Relaxed structures from a DFT study of an adlayer of NH on Si-terminated CoSi2(111)

They can include metastable forms and reference structures, such as a clean host or a free molecule. Learned potentials proposed many of the starting structures, and made any amorphous part.

A slab (Co36H17N17Si72), relaxed in rev-vdW-DF2 with the first 54 atoms held:
142
Lattice="11.3475 0 0 -5.6737 9.8272 0 0 0 27.5" pbc="T T F"
Si 0 2.184 6
Si 3.783 2.184 6
Si 7.565 2.184 6
Si -1.891 5.46 6
Si 1.891 5.46 6
Si 5.674 5.46 6
Si -3.782 8.735 6
Si 0 8.735 6
Si 3.783 8.735 6
Co 1.891 1.092 6.772
Co 5.674 1.092 6.772
Co 9.456 1.092 6.772
Co 0 4.368 6.772
Co 3.783 4.368 6.772
Co 7.565 4.368 6.772
Co -1.891 7.643 6.772
Co 1.891 7.643 6.772
Co 5.674 7.643 6.772
Si 0 0 7.544
Si 3.783 0 7.544
Si 7.565 0 7.544
Si -1.891 3.276 7.544
Si 1.891 3.276 7.544
Si 5.674 3.276 7.544
Si -3.783 6.552 7.544
Si 0 6.552 7.544
Si 3.783 6.552 7.544
Si 1.891 1.092 9.088
Si 5.674 1.092 9.088
Si 9.456 1.092 9.088
Si 0 4.368 9.088
Si 3.783 4.368 9.088
Si 7.565 4.368 9.088
Si -1.891 7.643 9.088
Si 1.891 7.643 9.088
Si 5.674 7.643 9.088
Co 0 0 9.861
Co 3.783 0 9.861
Co 7.565 0 9.861
Co -1.891 3.276 9.861
Co 1.891 3.276 9.861
Co 5.674 3.276 9.861
Co -3.783 6.552 9.861
Co 0 6.552 9.861
Co 3.783 6.552 9.861
Si 0 2.184 10.633
Si 3.783 2.184 10.633
Si 7.565 2.184 10.633
Si -1.891 5.46 10.633
Si 1.891 5.46 10.633
Si 5.674 5.46 10.633
Si -3.782 8.735 10.633
Si 0 8.735 10.633
Si 3.783 8.735 10.633
Si 1.937 3.266 12.146
Si 9.452 3.278 12.146
Si -0.009 6.524 12.141
Si 7.553 0.017 12.159
Si 5.708 3.304 12.185
Si -3.769 6.567 12.208
Si 3.824 6.558 12.175
Si -5.641 9.787 12.198
Si -1.935 9.791 12.195
Co 0.03 2.235 12.92
Co 3.817 2.168 12.918
Co -1.886 5.429 12.909
Co 1.933 5.441 12.935
Co -0.025 8.716 12.879
Co 7.59 2.202 12.98
Co 5.702 5.501 13.045
Co 3.721 8.723 13.046
Co -3.757 8.694 13.238
Si 9.521 1.111 13.544
Si 1.856 1.106 13.722
Si 5.702 1.101 13.667
Si 3.816 4.339 13.705
Si 0.048 4.4 13.696
Si 1.791 7.58 13.68
Si 7.537 4.344 13.8
Si -1.871 7.588 13.815
Si 5.623 7.737 13.814
Si 3.665 2.15 15.09
Si -1.877 5.204 15.084
Si -0.001 8.806 15.088
Si -0.011 2.37 15.191
Si 1.993 5.422 15.16
Si 5.334 5.75 15.23
Si 7.905 1.881 15.266
Si 3.273 8.4 15.38
Si -3.975 8.814 15.55
Co 9.772 0.619 15.717
Co 5.872 1.027 15.938
Co 1.849 1.288 16.012
Co 3.743 4.26 16.037
Co -1.034 7.076 16.015
Co 7.783 4.281 16.138
Co 0.027 4.699 16.156
Co 1.442 7.341 16.212
Co 5.238 7.908 16.163
N 4.492 2.366 16.67
N 5.704 4.812 16.713
Si 1.719 3.483 16.817
Si -2.947 6.387 16.825
N -4.271 7.486 16.847
N 7.167 2.509 16.863
N -2.899 9.675 17.007
Si 1.641 9.501 17.088
H 3.911 1.859 17.353
H 5.495 5.586 17.437
Si -1.399 8.782 17.372
N 5.012 9.625 17.407
Si -0.393 1.494 17.477
Si 2.89 6.208 17.536
H 7.714 2.02 17.597
Si 5.727 3.262 17.55
N 5.6 0.077 17.655
Si -1.627 4.006 17.677
N 1.246 2.064 17.823
N 4.432 6.889 17.798
H -4.375 7.915 17.777
H -3.505 9.628 17.839
N 2.801 4.465 17.873
N 8.331 5.053 17.991
Si -0.2 6.67 18.046
H 4.188 9.424 18.03
N -0.29 4.951 18.332
N 9.866 2.465 18.438
N 1.516 6.971 18.399
N 8.188 0.084 18.489
H 5.548 0.726 18.461
H 3.434 4.07 18.606
H 4.474 7.53 18.598
H 1.734 1.81 18.691
H 9.072 1.822 18.675
H 7.71 4.991 18.804
H 1.784 7.875 18.825
H 0.409 4.494 18.923
N -1.297 7.79 18.877
N 5.315 3.101 19.118
H 7.575 0.148 19.313
H -1.081 8.208 19.792
H 5.839 3.431 19.925
